Relaxed surfaces of BiNaS2 (I41/amd)

Miller indices refer to the conventional cell with roughly a = 5.7 Å, c = 11.8 Å. A slab's termination, or an adsorbate's site, needn't be the most stable one. Unless it was free, the lattice is the bulk crystal's, which may come from another functional.

A (100) slab (8 Bi, 8 Na and 16 S atoms), relaxed in r2SCAN with the first 16 atoms held:
32
Lattice="5.6569 0 0 0 11.6898 0 0 0 23.3053" pbc="T T F"
Na 2.828 0 10.238
Na 0 2.922 10.238
S 2.828 3.028 10.238
Bi 2.828 5.845 10.238
S 0 5.951 10.238
S 2.828 8.662 10.238
Bi 0 8.767 10.238
S 0 11.584 10.238
Bi 0 0 13.067
S 2.828 0.106 13.067
S 0 2.817 13.067
Bi 2.828 2.922 13.067
S 2.828 5.739 13.067
Na 0 5.845 13.067
Na 2.828 8.767 13.067
S 0 8.873 13.067
S 2.828 0.071 7.435
S 0 2.851 7.435
Na 0 5.865 7.449
Na 2.828 8.747 7.449
Bi 2.828 2.959 7.617
S 2.828 5.748 7.583
S 0 8.864 7.583
Bi 0 11.654 7.617
S 2.828 3.019 15.722
Bi 2.828 5.809 15.689
Bi 0 8.804 15.689
S 0 11.593 15.722
Na 2.828 0.02 15.856
Na 0 2.902 15.856
S 0 5.916 15.871
S 2.828 8.696 15.871

A (101) slab (6 Bi, 6 Na and 12 S atoms), relaxed in r2SCAN with the first 8 atoms held:
24
Lattice="5.6569 0 0 -2.8284 6.4933 0 0 0 28.823" pbc="T T F"
Na 2.828 5.428 12.502
S 0 5.523 12.548
Bi 2.828 1.565 13.775
S 0 1.66 13.821
S 2.828 4.101 15.002
Bi 0 4.196 15.048
S 2.828 0.238 16.275
Na 0 0.333 16.321
S 2.828 1.504 7.433
Na 0 1.569 7.463
S 0 4.157 8.551
Bi 2.828 3.923 8.716
Bi 2.828 0.176 9.704
S 0 0.133 9.851
S 2.828 2.816 11.032
Na 0 2.829 11.177
Na 2.828 2.932 17.646
S 0 2.945 17.791
S 2.828 5.628 18.972
Bi 0 5.585 19.119
Bi 0 1.837 20.107
S 2.828 1.604 20.272
Na 2.828 4.191 21.36
S 0 4.257 21.39

A (103) slab (8 Bi, 8 Na and 16 S atoms), relaxed in r2SCAN with the first 12 atoms held:
32
Lattice="5.6569 0 0 -2.8284 10.3036 0 0 0 26.8537" pbc="T T F"
Na 2.828 9.632 11.421
S 0 9.692 11.508
S 2.828 3.256 12.136
Na 0 3.316 12.223
S 2.828 7.243 12.939
Bi 0 7.303 13.026
Bi 2.828 0.986 13.828
S 0 1.046 13.915
Na 2.828 4.973 14.63
S 0 5.033 14.717
S 0 8.901 15.345
Na 2.828 8.961 15.432
S 2.828 0.084 7.409
Bi 2.828 10.123 7.587
S 2.828 4.013 8.299
Na 0 4.105 8.276
S 2.828 8.009 8.862
Na 0 8.105 9.144
S 0 1.579 9.566
Bi 2.828 1.724 9.581
Bi 2.828 5.489 10.622
S 0 5.665 10.613
S 2.828 2.624 16.241
Bi 0 2.8 16.232
Bi 0 6.565 17.273
S 2.828 6.71 17.288
Na 2.828 0.184 17.709
S 0 0.28 17.992
Na 2.828 4.184 18.577
S 0 4.276 18.555
Bi 2.828 8.469 19.266
S 0 8.205 19.445

A (105) slab (10 Bi, 10 Na and 20 S atoms), relaxed in r2SCAN with the first 16 atoms held:
40
Lattice="5.6569 0 0 -2.8284 15.3024 0 0 0 26.1637" pbc="T T F"
Na 2.828 13.805 11.191
S 0 13.845 11.289
Bi 2.828 4.847 11.731
S 0 4.887 11.829
S 2.828 11.15 12.174
Bi 0 11.191 12.272
S 2.828 2.192 12.714
Na 0 2.233 12.812
S 0 8.617 13.45
Na 2.828 8.577 13.352
Bi 0 14.921 13.892
S 2.828 14.961 13.99
S 2.828 5.922 14.335
Bi 0 5.963 14.432
S 0 12.267 14.875
Na 2.828 12.307 14.972
S 2.828 0.12 7.454
Bi 2.828 15.128 7.587
S 2.828 12.8 8.397
Na 0 12.769 8.578
S 2.828 3.802 9.166
Na 0 3.864 9.175
S 0 10.118 9.651
Bi 2.828 9.935 9.802
S 0 1.124 9.908
Bi 2.828 1.292 9.923
S 2.828 7.514 10.57
Na 0 7.544 10.805
Na 2.828 3.265 15.359
S 0 3.295 15.593
Bi 0 9.517 16.241
S 2.828 9.685 16.256
Bi 0 0.874 16.362
S 2.828 0.691 16.513
Na 2.828 6.945 16.988
S 0 7.008 16.997
Na 0 13.343 17.586
S 2.828 13.312 17.767
Bi 2.828 10.984 18.576
S 0 10.689 18.71
